Relaxed structures from a DFT study of S substituting for Si at the Σ11 (113)[1-10] symmetric tilt grain boundary in fluorite NiSi2

They can include metastable forms and reference structures, such as a clean host or a free molecule. Learned potentials proposed many of the starting structures, and made any amorphous part.

A periodic cell (Ni42SSi83), relaxed in r2SCAN with the first 21 atoms held:
126
Lattice="5.7128 -6.3158 0 5.7128 6.3158 0 0 0 23.3645" pbc="T T T"
Si 3.197 -3.366 0
Si 7.006 -3.366 0
Si 5.135 -1.866 0
Si 8.944 -1.866 0
Ni 1.745 0.496 0
Ni 5.553 0.496 0
Ni 9.362 0.496 0
Si 5.102 2.95 0
Si 7.039 4.45 0
Si 3.672 -0.09 1.33
Si 7.48 -0.09 1.33
Si 11.289 -0.09 1.33
Ni 3.865 -2.356 1.942
Ni 7.674 -2.356 1.942
Ni 5.769 3.96 1.942
Ni 3.865 -2.356 21.422
Ni 7.674 -2.356 21.422
Ni 5.769 3.96 21.422
Si 3.672 -0.09 22.034
Si 7.48 -0.09 22.034
Si 11.289 -0.09 22.034
Si 1.864 1.624 2.091
Si 5.671 1.624 2.091
Si 9.486 1.625 2.096
Si 5.742 -2.884 3.062
Si 3.836 3.435 3.064
Si 7.645 3.438 3.064
Ni 5.702 -5.232 3.364
Ni 3.785 1.083 3.351
Ni 7.596 1.084 3.351
Si 3.808 -1.188 3.864
Si 7.618 -1.187 3.866
Si 5.714 5.13 3.867
Si 1.899 0.54 4.594
Si 5.696 0.53 4.572
Si 9.508 0.534 4.574
Ni 1.912 -1.715 5.149
Ni 5.716 -1.726 5.135
Ni 9.527 -1.716 5.147
Si 5.712 -4.031 5.372
Si 3.794 2.29 5.354
Si 7.605 2.288 5.355
Si 3.816 -2.292 6.334
Si 7.623 -2.287 6.332
Si 5.717 4.029 6.327
Ni 5.691 1.718 6.533
Ni 9.51 1.713 6.544
Ni 1.915 1.728 6.582
Si 1.904 -0.531 7.122
Si 5.702 -0.537 7.101
Si 9.519 -0.542 7.132
Si 5.71 -5.138 7.824
Si 7.602 1.193 7.809
Si 3.818 1.192 7.869
Ni 3.805 -1.089 8.334
Ni 7.598 -1.073 8.304
Ni 5.716 5.225 8.332
Si 3.788 -3.444 8.629
Si 5.692 2.881 8.602
Si 7.624 -3.422 8.68
Si 5.736 -1.651 9.577
Si 1.908 -1.629 9.593
Si 9.524 -1.593 9.619
Ni 5.669 -3.974 9.739
Ni 7.561 2.358 9.732
Ni 3.807 2.357 9.819
Si 7.744 0.064 10.309
Si 3.922 0.036 10.363
Si 0.083 0.074 10.375
Si 4.36 -4.368 11.682
Si 6.327 -2.955 11.682
Ni 5.867 -0.587 11.682
Ni 2.022 -0.536 11.683
Ni 9.577 -0.3 11.684
Si 6.478 1.664 11.684
Si 2.419 1.813 11.681
S 4.814 2.99 11.681
Si 8.21 3.404 11.684
Si 3.921 0.035 13.004
Si 0.081 0.071 12.994
Si 7.742 0.062 13.059
Ni 3.807 2.353 13.545
Ni 5.669 -3.977 13.626
Ni 7.561 2.355 13.635
Si 9.525 -1.596 13.746
Si 5.736 -1.653 13.788
Si 1.907 -1.631 13.773
Si 3.788 -3.446 14.737
Si 7.624 -3.425 14.686
Si 5.691 2.881 14.763
Ni 3.805 -1.093 15.031
Ni 5.715 5.223 15.034
Ni 7.597 -1.078 15.061
Si 5.711 -5.14 15.542
Si 3.819 1.188 15.496
Si 7.602 1.189 15.557
Si 1.903 -0.532 16.244
Si 9.518 -0.544 16.234
Si 5.702 -0.538 16.263
Ni 1.915 1.726 16.784
Ni 5.691 1.716 16.831
Ni 9.51 1.71 16.821
Si 3.816 -2.295 17.031
Si 7.623 -2.29 17.034
Si 5.718 4.027 17.039
Si 5.711 -4.032 17.992
Si 3.794 2.29 18.011
Si 7.604 2.288 18.009
Ni 1.913 -1.716 18.216
Ni 5.717 -1.727 18.229
Ni 9.527 -1.718 18.219
Si 1.899 0.539 18.772
Si 5.696 0.528 18.793
Si 9.508 0.531 18.79
Si 3.807 -1.186 19.5
Si 7.618 -1.186 19.498
Si 5.714 5.131 19.497
Ni 5.701 -5.232 20.002
Ni 3.785 1.083 20.015
Ni 7.595 1.085 20.014
Si 5.742 -2.884 20.301
Si 3.836 3.434 20.3
Si 7.645 3.437 20.299
Si 1.863 1.625 21.272
Si 5.67 1.625 21.273
Si 9.485 1.626 21.267

A periodic cell (Ni42SSi83), relaxed in r2SCAN with the first 21 atoms held:
126
Lattice="5.7128 -6.3158 0 5.7128 6.3158 0 0 0 23.3645" pbc="T T T"
Si 3.197 -3.366 0
Si 7.006 -3.366 0
Si 5.135 -1.866 0
Si 8.944 -1.866 0
Ni 1.745 0.496 0
Ni 5.553 0.496 0
Ni 9.362 0.496 0
Si 5.102 2.95 0
Si 7.039 4.45 0
Si 3.672 -0.09 1.33
Si 7.48 -0.09 1.33
Si 11.289 -0.09 1.33
Ni 3.865 -2.356 1.942
Ni 7.674 -2.356 1.942
Ni 5.769 3.96 1.942
Ni 3.865 -2.356 21.422
Ni 7.674 -2.356 21.422
Ni 5.769 3.96 21.422
Si 3.672 -0.09 22.034
Si 7.48 -0.09 22.034
Si 11.289 -0.09 22.034
Si 1.862 1.625 2.09
Si 5.67 1.624 2.091
Si 9.475 1.625 2.093
Si 5.742 -2.879 3.06
Si 3.838 3.436 3.063
Si 7.645 3.435 3.063
Ni 5.689 -5.231 3.35
Ni 3.785 1.083 3.348
Ni 7.588 1.086 3.361
Si 3.809 -1.187 3.864
Si 7.621 -1.183 3.861
Si 5.716 5.13 3.863
Si 1.889 0.53 4.57
Si 5.688 0.542 4.583
Si 9.506 0.537 4.572
Ni 1.913 -1.724 5.14
Ni 5.723 -1.714 5.137
Ni 9.533 -1.716 5.141
Si 5.695 -4.024 5.352
Si 3.789 2.29 5.35
Si 7.591 2.288 5.368
Si 3.82 -2.291 6.329
Si 7.626 -2.287 6.317
Si 5.721 4.038 6.337
Ni 1.889 1.715 6.53
Ni 9.508 1.722 6.543
Ni 5.672 1.73 6.565
Si 1.921 -0.537 7.111
Si 5.72 -0.532 7.107
Si 9.54 -0.525 7.104
Si 5.708 -5.111 7.83
Si 7.604 1.177 7.803
Si 3.777 1.182 7.859
Ni 3.83 -1.1 8.315
Ni 7.639 -1.084 8.317
Ni 5.744 5.257 8.328
Si 3.777 -3.452 8.643
Si 7.578 -3.423 8.581
Si 5.668 2.894 8.648
Si 1.948 -1.678 9.577
Si 5.744 -1.584 9.585
Si 9.588 -1.559 9.566
Ni 7.539 2.313 9.729
Ni 5.689 -3.925 9.76
Ni 3.723 2.393 9.764
Si 0.22 0.104 10.374
Si 3.916 0.05 10.384
Si 7.773 0.081 10.353
Si 4.44 -4.482 11.685
Si 6.281 -2.833 11.683
Ni 2.08 -0.734 11.684
Ni 5.908 -0.491 11.684
Ni 9.715 -0.482 11.684
Si 6.244 1.85 11.683
S 2.53 2.426 11.683
Si 8.246 3.277 11.683
Si 4.487 3.526 11.681
Si 3.915 0.049 12.986
Si 0.22 0.103 12.994
Si 7.772 0.079 13.015
Ni 5.69 -3.928 13.607
Ni 7.538 2.309 13.638
Ni 3.727 2.389 13.6
Si 1.946 -1.682 13.789
Si 5.743 -1.588 13.784
Si 9.589 -1.563 13.799
Si 3.777 -3.455 14.724
Si 5.668 2.894 14.72
Si 7.58 -3.427 14.785
Ni 7.639 -1.089 15.047
Ni 5.744 5.255 15.038
Ni 3.828 -1.104 15.051
Si 5.709 -5.115 15.538
Si 3.778 1.178 15.506
Si 7.606 1.171 15.563
Si 1.921 -0.538 16.254
Si 5.721 -0.534 16.257
Si 9.54 -0.527 16.261
Ni 1.889 1.713 16.836
Ni 5.671 1.727 16.799
Ni 9.507 1.719 16.824
Si 3.82 -2.295 17.038
Si 7.628 -2.291 17.05
Si 5.722 4.035 17.03
Si 5.695 -4.025 18.012
Si 3.788 2.289 18.014
Si 7.59 2.288 17.997
Ni 1.914 -1.724 18.226
Ni 5.725 -1.715 18.227
Ni 9.534 -1.717 18.225
Si 1.89 0.528 18.795
Si 5.689 0.539 18.782
Si 9.507 0.534 18.794
Si 3.81 -1.186 19.5
Si 7.621 -1.183 19.503
Si 5.717 5.131 19.501
Ni 5.69 -5.23 20.015
Ni 3.786 1.083 20.017
Ni 7.589 1.087 20.004
Si 5.742 -2.88 20.304
Si 3.838 3.434 20.302
Si 7.645 3.434 20.302
Si 1.862 1.626 21.274
Si 5.67 1.626 21.273
Si 9.476 1.626 21.27

A periodic cell (Ni42SSi83), relaxed in r2SCAN with the first 21 atoms held:
126
Lattice="5.7128 -6.3158 0 5.7128 6.3158 0 0 0 23.3645" pbc="T T T"
Si 3.197 -3.366 0
Si 7.006 -3.366 0
Si 5.135 -1.866 0
Si 8.944 -1.866 0
Ni 1.745 0.496 0
Ni 5.553 0.496 0
Ni 9.362 0.496 0
Si 5.102 2.95 0
Si 7.039 4.45 0
Si 3.672 -0.09 1.33
Si 7.48 -0.09 1.33
Si 11.289 -0.09 1.33
Ni 3.865 -2.356 1.942
Ni 7.674 -2.356 1.942
Ni 5.769 3.96 1.942
Ni 3.865 -2.356 21.422
Ni 7.674 -2.356 21.422
Ni 5.769 3.96 21.422
Si 3.672 -0.09 22.034
Si 7.48 -0.09 22.034
Si 11.289 -0.09 22.034
Si 1.859 1.624 2.09
Si 5.663 1.623 2.092
Si 9.481 1.623 2.091
Si 5.74 -2.886 3.06
Si 3.837 3.432 3.059
Si 7.644 3.434 3.062
Ni 7.59 1.079 3.345
Ni 5.695 -5.231 3.361
Ni 3.773 1.085 3.36
Si 3.799 -1.185 3.86
Si 7.617 -1.19 3.858
Si 5.718 5.13 3.86
Si 1.884 0.537 4.589
Si 5.691 0.526 4.566
Si 9.502 0.525 4.564
Ni 1.909 -1.716 5.146
Ni 5.696 -1.726 5.13
Ni 9.549 -1.728 5.13
Si 7.592 2.284 5.345
Si 5.684 -4.036 5.37
Si 3.791 2.28 5.369
Si 3.801 -2.306 6.331
Si 7.623 -2.262 6.259
Si 5.727 4.009 6.334
Ni 5.711 1.695 6.536
Ni 9.468 1.695 6.531
Ni 1.88 1.715 6.559
Si 5.723 -0.568 7.118
Si 9.512 -0.569 7.114
Si 1.906 -0.54 7.123
Si 5.621 -5.185 7.804
Si 3.852 1.133 7.806
Si 7.595 1.174 7.834
Ni 3.81 -1.107 8.334
Ni 7.623 -1.08 8.348
Ni 5.729 5.208 8.336
Si 3.761 -3.456 8.619
S 7.559 -3.477 8.625
Si 5.661 2.859 8.632
Si 1.933 -1.63 9.601
Si 5.698 -1.559 9.641
Si 9.594 -1.571 9.644
Ni 5.631 -3.965 9.742
Ni 3.711 2.359 9.731
Ni 7.545 2.352 9.748
Si 0.116 0.085 10.36
Si 3.92 0.107 10.359
Si 7.738 0.089 10.371
Si 4.394 -4.436 11.684
Si 6.314 -2.923 11.668
Ni 2.049 -0.487 11.686
Ni 5.854 -0.457 11.716
Ni 9.668 -0.469 11.719
Si 2.469 1.871 11.741
Si 6.291 1.892 11.705
Si 4.407 3.357 11.678
Si 8.236 3.371 11.686
Si 0.132 0.1 13.023
Si 3.931 0.101 13.026
Si 7.744 0.11 13.03
Ni 5.671 -3.945 13.621
Ni 3.743 2.367 13.639
Ni 7.561 2.373 13.637
Si 1.942 -1.614 13.78
Si 5.754 -1.612 13.782
Si 9.559 -1.616 13.784
Si 3.786 -3.425 14.743
Si 5.681 2.892 14.749
Si 7.586 -3.419 14.756
Ni 3.827 -1.075 15.038
Ni 7.636 -1.073 15.041
Ni 5.732 5.242 15.039
Si 5.712 -5.12 15.546
Si 3.805 1.192 15.556
Si 7.614 1.195 15.553
Si 1.916 -0.527 16.259
Si 5.725 -0.524 16.258
Si 9.535 -0.525 16.257
Ni 1.892 1.725 16.829
Ni 5.701 1.727 16.829
Ni 9.514 1.726 16.824
Si 3.821 -2.281 17.038
Si 7.629 -2.28 17.042
Si 5.725 4.036 17.04
Si 5.701 -4.02 18.016
Si 3.797 2.296 18.017
Si 7.607 2.295 18.013
Ni 1.916 -1.713 18.227
Ni 5.724 -1.71 18.224
Ni 9.533 -1.71 18.224
Si 1.892 0.538 18.798
Si 5.7 0.54 18.797
Si 9.51 0.54 18.795
Si 3.813 -1.18 19.504
Si 7.621 -1.181 19.503
Si 5.717 5.135 19.503
Ni 5.693 -5.228 20.017
Ni 3.789 1.089 20.017
Ni 7.598 1.088 20.016
Si 5.742 -2.877 20.304
Si 3.838 3.44 20.303
Si 7.647 3.439 20.305
Si 1.864 1.625 21.276
Si 5.673 1.626 21.275
Si 9.482 1.626 21.275

A periodic cell (Ni42SSi83), relaxed in r2SCAN with the first 21 atoms held:
126
Lattice="5.7128 -6.3158 0 5.7128 6.3158 0 0 0 23.3645" pbc="T T T"
Si 3.197 -3.366 0
Si 7.006 -3.366 0
Si 5.135 -1.866 0
Si 8.944 -1.866 0
Ni 1.745 0.496 0
Ni 5.553 0.496 0
Ni 9.362 0.496 0
Si 5.102 2.95 0
Si 7.039 4.45 0
Si 3.672 -0.09 1.33
Si 7.48 -0.09 1.33
Si 11.289 -0.09 1.33
Ni 3.865 -2.356 1.942
Ni 7.674 -2.356 1.942
Ni 5.769 3.96 1.942
Ni 3.865 -2.356 21.422
Ni 7.674 -2.356 21.422
Ni 5.769 3.96 21.422
Si 3.672 -0.09 22.034
Si 7.48 -0.09 22.034
Si 11.289 -0.09 22.034
Si 1.859 1.625 2.088
Si 5.665 1.624 2.084
Si 9.474 1.624 2.088
Si 5.741 -2.878 3.052
Si 3.837 3.441 3.062
Si 7.643 3.441 3.061
Ni 5.685 -5.228 3.348
Ni 3.782 1.086 3.348
Ni 7.584 1.086 3.345
Si 3.802 -1.184 3.86
Si 7.615 -1.183 3.858
Si 5.708 5.134 3.86
Si 1.884 0.539 4.565
Si 5.691 0.536 4.57
Si 9.495 0.536 4.561
Ni 1.899 -1.708 5.142
Ni 5.715 -1.719 5.132
Ni 9.527 -1.71 5.147
Si 5.685 -4.025 5.344
Si 3.785 2.294 5.345
Si 7.581 2.297 5.342
Si 3.807 -2.288 6.319
Si 7.619 -2.288 6.319
Si 5.713 4.035 6.336
Ni 1.888 1.723 6.536
Ni 5.682 1.729 6.537
Ni 9.474 1.726 6.519
Si 1.905 -0.534 7.116
Si 5.707 -0.53 7.094
Si 9.512 -0.526 7.117
Si 5.672 -5.108 7.75
Si 3.794 1.164 7.809
Si 7.587 1.18 7.808
Ni 3.839 -1.107 8.324
Ni 7.591 -1.087 8.314
Ni 5.705 5.233 8.323
Si 3.773 -3.461 8.624
Si 7.571 -3.433 8.617
Si 5.661 2.876 8.635
Si 1.979 -1.682 9.544
Si 9.471 -1.712 9.542
Si 5.74 -1.649 9.597
Ni 3.714 2.3 9.74
Ni 7.55 2.334 9.736
Ni 5.649 -3.978 9.754
Si 7.768 0.08 10.343
S 0.189 0.098 10.355
Si 3.938 0.061 10.361
Si 6.312 -2.955 11.697
Ni 2.068 -0.486 11.717
Ni 5.883 -0.51 11.683
Ni 9.71 -0.461 11.686
Si 2.504 1.886 11.72
Si 6.29 1.852 11.673
Si 4.441 3.376 11.662
Si 8.174 3.418 11.677
Si 4.3 -4.383 11.8
Si 3.952 0.098 13.015
Si 7.769 0.09 12.999
Si 0.122 0.113 13.108
Ni 3.773 2.373 13.629
Ni 7.57 2.351 13.619
Ni 5.654 -3.935 13.667
Si 1.924 -1.621 13.789
Si 5.759 -1.611 13.787
Si 9.589 -1.613 13.768
Si 3.773 -3.425 14.76
Si 7.604 -3.427 14.752
Si 5.698 2.885 14.755
Ni 3.822 -1.076 15.026
Ni 7.656 -1.073 15.022
Ni 5.735 5.226 15.083
Si 3.808 1.192 15.548
Si 7.62 1.19 15.549
Si 5.714 -5.125 15.572
Si 5.732 -0.532 16.245
Si 1.927 -0.529 16.271
Si 9.533 -0.532 16.272
Ni 1.901 1.723 16.831
Ni 5.707 1.716 16.827
Ni 9.511 1.724 16.831
Si 3.821 -2.28 17.039
Si 7.637 -2.281 17.034
Si 5.726 4.021 17.061
Si 5.706 -4.024 18.019
Si 3.803 2.292 18.017
Si 7.608 2.291 18.019
Ni 1.921 -1.716 18.234
Ni 5.728 -1.713 18.215
Ni 9.531 -1.716 18.237
Si 1.894 0.537 18.8
Si 5.704 0.535 18.798
Si 9.511 0.537 18.799
Si 3.819 -1.182 19.505
Si 7.619 -1.182 19.505
Si 5.718 5.134 19.506
Ni 5.695 -5.229 20.02
Ni 3.792 1.085 20.016
Ni 7.599 1.086 20.018
Si 5.743 -2.875 20.302
Si 3.839 3.435 20.309
Si 7.648 3.436 20.309
Si 1.867 1.625 21.276
Si 5.675 1.626 21.275
Si 9.483 1.626 21.277

A periodic cell (Ni42SSi83), relaxed in r2SCAN with the first 21 atoms held:
126
Lattice="5.7128 -6.3158 0 5.7128 6.3158 0 0 0 23.3645" pbc="T T T"
Si 3.197 -3.366 0
Si 7.006 -3.366 0
Si 5.135 -1.866 0
Si 8.944 -1.866 0
Ni 1.745 0.496 0
Ni 5.553 0.496 0
Ni 9.362 0.496 0
Si 5.102 2.95 0
Si 7.039 4.45 0
Si 3.672 -0.09 1.33
Si 7.48 -0.09 1.33
Si 11.289 -0.09 1.33
Ni 3.865 -2.356 1.942
Ni 7.674 -2.356 1.942
Ni 5.769 3.96 1.942
Ni 3.865 -2.356 21.422
Ni 7.674 -2.356 21.422
Ni 5.769 3.96 21.422
Si 3.672 -0.09 22.034
Si 7.48 -0.09 22.034
Si 11.289 -0.09 22.034
Si 1.852 1.623 2.089
Si 5.665 1.623 2.09
Si 9.478 1.623 2.086
Si 5.738 -2.895 3.049
Si 3.835 3.438 3.064
Si 7.64 3.436 3.072
Ni 5.676 -5.246 3.342
Ni 3.77 1.083 3.345
Ni 7.599 1.08 3.337
Si 3.785 -1.187 3.865
Si 7.615 -1.188 3.862
Si 5.7 5.12 3.868
Si 5.694 0.525 4.542
Si 1.869 0.523 4.564
Si 9.497 0.52 4.585
Ni 5.703 -1.725 5.105
Ni 9.517 -1.729 5.146
Ni 1.884 -1.72 5.171
Si 5.683 -4.029 5.333
Si 3.763 2.28 5.346
Si 7.602 2.28 5.339
Si 3.815 -2.286 6.322
Si 7.602 -2.301 6.325
Si 5.682 4.032 6.38
Ni 1.841 1.683 6.532
Ni 5.691 1.707 6.482
Ni 9.512 1.724 6.528
Si 1.872 -0.558 7.15
Si 5.698 -0.535 7.073
Si 9.522 -0.555 7.155
Si 3.781 1.177 7.751
Si 7.614 1.189 7.796
Si 5.67 -5.161 7.858
Ni 3.828 -1.068 8.326
Ni 7.562 -1.056 8.26
Ni 5.73 5.19 8.446
Si 3.795 -3.42 8.599
Si 7.577 -3.432 8.605
Si 5.699 2.748 8.568
Si 1.981 -1.59 9.613
Si 5.782 -1.619 9.585
Ni 5.642 -3.938 9.748
Ni 3.722 2.212 9.717
Ni 7.597 2.408 9.71
Si 7.802 0.088 10.275
S 4.338 4.517 10.26
Si 3.976 0.03 10.39
Si 0.222 0.205 10.45
Si 6.581 1.695 11.644
Si 4.381 -4.312 11.727
Si 6.361 -2.923 11.688
Ni 5.911 -0.573 11.713
Ni 2.079 -0.47 11.729
Si 2.456 1.865 11.68
Si 4.675 2.86 11.659
Si 8.239 3.466 11.689
Ni 9.617 -0.224 11.784
Si 3.977 0.114 13.026
Si 0.125 0.123 13.068
Si 7.758 0.091 13.081
Ni 3.789 2.416 13.618
Ni 7.602 2.391 13.642
Ni 5.684 -3.928 13.656
Si 1.947 -1.595 13.809
Si 5.769 -1.613 13.812
Si 9.588 -1.576 13.775
Si 3.806 -3.401 14.763
Si 7.616 -3.394 14.751
Si 5.715 2.914 14.751
Ni 3.841 -1.044 15.046
Ni 7.642 -1.052 15.08
Ni 5.76 5.25 15.079
Si 3.818 1.224 15.546
Si 5.729 -5.108 15.565
Si 7.628 1.216 15.561
Si 1.938 -0.504 16.279
Si 5.733 -0.509 16.277
Si 9.551 -0.518 16.26
Ni 1.911 1.747 16.832
Ni 5.712 1.742 16.831
Ni 9.525 1.739 16.834
Si 3.833 -2.264 17.046
Si 7.639 -2.266 17.057
Si 5.737 4.043 17.058
Si 5.715 -4.01 18.021
Si 3.81 2.309 18.02
Si 7.617 2.306 18.02
Ni 1.931 -1.703 18.236
Ni 5.73 -1.704 18.239
Ni 9.544 -1.699 18.233
Si 1.901 0.549 18.797
Si 5.706 0.548 18.798
Si 9.517 0.549 18.799
Si 3.82 -1.173 19.512
Si 7.629 -1.174 19.509
Si 5.726 5.142 19.508
Ni 5.701 -5.224 20.018
Ni 3.795 1.094 20.018
Ni 7.601 1.093 20.019
Si 5.745 -2.874 20.309
Si 3.841 3.445 20.308
Si 7.65 3.443 20.308
Si 1.869 1.628 21.278
Si 5.677 1.628 21.278
Si 9.486 1.628 21.276

A slab (Ni42SSi83), relaxed in r2SCAN with the first 21 atoms held:
126
Lattice="5.7128 -6.3158 0 5.7128 6.3158 0 0 0 35.05" pbc="T T F"
Ni 3.911 -2.376 16.39
Ni 7.72 -2.376 16.39
Ni 5.816 3.94 16.39
Si 3.719 -0.104 16.989
Si 7.528 -0.104 16.989
Si 5.624 6.212 16.989
Si 3.239 -3.394 18.323
Si 7.047 -3.394 18.323
Si 5.179 -1.893 18.329
Si 8.988 -1.893 18.329
Ni 1.791 0.472 18.328
Ni 5.599 0.472 18.328
Ni 9.408 0.472 18.328
Si 5.143 2.922 18.323
Si 7.084 4.423 18.329
Si 3.718 -0.099 19.673
Si 7.527 -0.099 19.673
Si 5.623 6.217 19.673
Ni 3.9 -2.373 20.252
Ni 7.709 -2.373 20.252
Ni 5.804 3.943 20.252
S 5.636 5.585 5.765
Si 5.815 -2.852 6.526
Si 7.59 3.389 6.485
Ni 1.84 -0.562 6.846
Ni 5.798 -0.546 6.947
Ni 9.615 -0.266 6.92
Si 1.888 1.832 7.225
Si 5.844 1.79 7.219
Si 9.54 2 7.151
Si 3.806 0.042 7.85
Si 5.781 -6.213 8.046
Si 7.674 0.11 7.982
Ni 3.843 2.342 8.457
Ni 5.73 -4.004 8.636
Si 9.521 -1.669 8.735
Ni 7.688 2.375 8.664
Si 1.965 -1.661 8.81
Si 5.763 -1.698 8.829
Si 3.854 -3.395 9.747
Si 7.689 -3.399 9.662
Si 5.712 2.897 9.659
Ni 3.854 -1.073 10.024
Ni 5.742 5.197 10.022
Ni 7.649 -1.102 10.061
Si 3.845 1.189 10.43
Si 7.651 1.16 10.53
Si 5.733 -5.165 10.556
Si 1.944 -0.553 11.217
Si 9.556 -0.569 11.22
Si 5.744 -0.544 11.236
Ni 1.952 1.722 11.729
Ni 5.727 1.725 11.739
Ni 9.548 1.71 11.79
Si 3.849 -2.284 12.031
Si 7.662 -2.292 12.038
Si 5.747 4.021 12.019
Si 5.754 -4.032 12.962
Si 3.837 2.283 12.957
Si 7.634 2.283 12.958
Ni 1.941 -1.723 13.201
Ni 5.751 -1.729 13.213
Ni 9.566 -1.726 13.214
Si 1.941 0.532 13.727
Si 5.735 0.531 13.725
Si 9.548 0.524 13.755
Si 3.843 -1.198 14.478
Si 7.655 -1.198 14.476
Si 5.753 5.118 14.477
Ni 5.745 -5.241 14.961
Ni 3.831 1.073 14.963
Ni 7.629 1.076 14.963
Si 5.788 -2.893 15.274
Si 3.885 3.421 15.272
Si 7.69 3.426 15.267
Si 1.909 1.608 16.235
Si 5.711 1.607 16.236
Si 9.523 1.607 16.229
Si 1.895 1.613 20.427
Si 5.703 1.613 20.427
Si 9.513 1.614 20.426
Si 5.775 -2.888 21.382
Si 3.87 3.427 21.382
Si 7.679 3.428 21.382
Ni 5.723 -5.227 21.7
Ni 3.819 1.089 21.7
Ni 7.628 1.089 21.699
Si 3.832 -1.188 22.165
Si 7.641 -1.188 22.165
Si 5.737 5.127 22.165
Si 1.921 0.548 22.94
Si 5.73 0.548 22.939
Si 9.539 0.548 22.94
Ni 1.93 -1.717 23.414
Ni 5.739 -1.716 23.414
Ni 9.547 -1.716 23.414
Si 5.727 -4.016 23.712
Si 3.822 2.3 23.712
Si 7.631 2.3 23.712
Si 3.835 -2.265 24.617
Si 7.643 -2.265 24.617
Si 5.739 4.051 24.616
Ni 1.918 1.76 24.919
Ni 5.727 1.759 24.918
Ni 9.535 1.76 24.918
Si 1.931 -0.529 25.399
Si 5.739 -0.529 25.399
Si 9.548 -0.529 25.399
Si 5.728 -5.104 26.185
Si 3.824 1.212 26.185
Si 7.633 1.212 26.185
Ni 3.835 -1.062 26.529
Ni 7.644 -1.062 26.528
Ni 5.739 5.254 26.528
Si 3.832 -3.353 27.045
Si 7.641 -3.353 27.045
Si 5.737 2.963 27.045
Si 1.925 -1.544 27.979
Si 5.734 -1.545 27.979
Si 9.543 -1.545 27.979
Ni 5.736 -3.907 28.076
Ni 3.832 2.409 28.075
Ni 7.64 2.409 28.076
Si 5.739 -6.203 28.563
Si 3.835 0.114 28.563
Si 7.643 0.113 28.563

A slab (Ni42SSi83), relaxed in r2SCAN with the first 21 atoms held:
126
Lattice="5.7128 -6.3158 0 5.7128 6.3158 0 0 0 35.05" pbc="T T F"
Ni 3.911 -2.376 16.39
Ni 7.72 -2.376 16.39
Ni 5.816 3.94 16.39
Si 3.719 -0.104 16.989
Si 7.528 -0.104 16.989
Si 5.624 6.212 16.989
Si 3.239 -3.394 18.323
Si 7.047 -3.394 18.323
Si 5.179 -1.893 18.329
Si 8.988 -1.893 18.329
Ni 1.791 0.472 18.328
Ni 5.599 0.472 18.328
Ni 9.408 0.472 18.328
Si 5.143 2.922 18.323
Si 7.084 4.423 18.329
Si 3.718 -0.099 19.673
Si 7.527 -0.099 19.673
Si 5.623 6.217 19.673
Ni 3.9 -2.373 20.252
Ni 7.709 -2.373 20.252
Ni 5.804 3.943 20.252
Si 5.751 -2.815 6.494
Si 3.847 3.501 6.495
Si 7.655 3.501 6.494
Ni 1.943 -0.483 6.907
Ni 5.752 -0.483 6.907
Ni 9.56 -0.483 6.907
Si 1.937 1.874 7.082
Si 5.746 1.874 7.082
Si 9.555 1.874 7.082
Si 5.752 -6.23 7.937
Si 3.848 0.086 7.937
Si 7.657 0.086 7.937
Ni 5.748 -3.958 8.574
Ni 3.843 2.358 8.574
Ni 7.652 2.358 8.574
Si 1.941 -1.66 8.809
Si 5.749 -1.66 8.809
Si 9.558 -1.66 8.809
Si 3.843 -3.405 9.694
Si 7.652 -3.405 9.694
Si 5.747 2.91 9.694
Ni 3.846 -1.09 10.036
Ni 7.655 -1.09 10.036
Ni 5.75 5.226 10.036
Si 5.743 -5.143 10.488
Si 3.839 1.173 10.488
Si 7.647 1.173 10.488
Si 1.942 -0.551 11.231
Si 5.75 -0.552 11.231
Si 9.559 -0.551 11.231
Ni 1.931 1.724 11.745
Ni 5.741 1.724 11.745
Ni 9.549 1.724 11.745
Si 3.851 -2.286 12.03
Si 7.659 -2.286 12.029
Si 5.755 4.03 12.03
Si 5.74 -4.032 12.957
Si 3.836 2.284 12.956
Si 7.645 2.284 12.956
Ni 1.946 -1.725 13.211
Ni 5.755 -1.725 13.212
Ni 9.563 -1.725 13.212
Si 1.933 0.533 13.732
Si 5.742 0.533 13.733
Si 9.55 0.533 13.732
Si 3.847 -1.197 14.479
Si 7.656 -1.197 14.478
Si 5.751 5.118 14.478
Ni 5.735 -5.24 14.96
Ni 3.831 1.076 14.959
Ni 7.64 1.077 14.96
Si 5.787 -2.893 15.269
Si 3.883 3.423 15.269
Si 7.691 3.424 15.269
Si 1.906 1.607 16.232
Si 5.714 1.608 16.233
Si 9.523 1.608 16.233
Si 1.897 1.613 20.429
Si 5.7 1.613 20.426
Si 9.518 1.615 20.433
Si 5.776 -2.906 21.36
Si 3.875 3.425 21.386
Si 7.675 3.424 21.39
Ni 5.732 -5.233 21.705
Ni 3.815 1.088 21.709
Ni 7.628 1.086 21.698
Si 3.82 -1.191 22.167
Si 7.657 -1.188 22.158
Si 5.739 5.12 22.171
Si 5.731 0.543 22.937
Si 9.543 0.536 22.93
Si 1.92 0.535 22.954
Ni 1.916 -1.723 23.432
Ni 5.738 -1.736 23.364
Ni 9.572 -1.724 23.43
Si 5.729 -4.034 23.725
Si 3.829 2.291 23.725
Si 7.631 2.297 23.711
Si 7.634 -2.296 24.539
Si 3.844 -2.296 24.575
Si 5.745 4.052 24.683
Ni 1.916 1.729 24.943
Ni 9.534 1.733 24.9
Ni 5.739 1.762 24.928
Si 5.755 -0.531 25.339
Si 1.898 -0.549 25.442
Si 9.588 -0.539 25.432
Si 5.697 -5.13 26.246
Si 3.856 1.194 26.178
Si 7.649 1.158 26.169
Ni 3.877 -1.063 26.438
Ni 7.629 -1.129 26.463
Ni 5.744 5.224 26.654
Si 7.686 -3.353 26.944
Si 3.852 -3.346 27.012
Si 5.707 2.903 27.132
Si 2.034 -1.654 27.863
Si 9.497 -1.604 27.853
Si 5.734 -1.451 27.912
Ni 7.693 2.319 28.045
Ni 5.805 -3.738 28.051
Ni 3.743 2.303 28.136
Si 7.71 0.046 28.537
Si 3.78 -0.033 28.584
S 7.538 -4.226 29.208
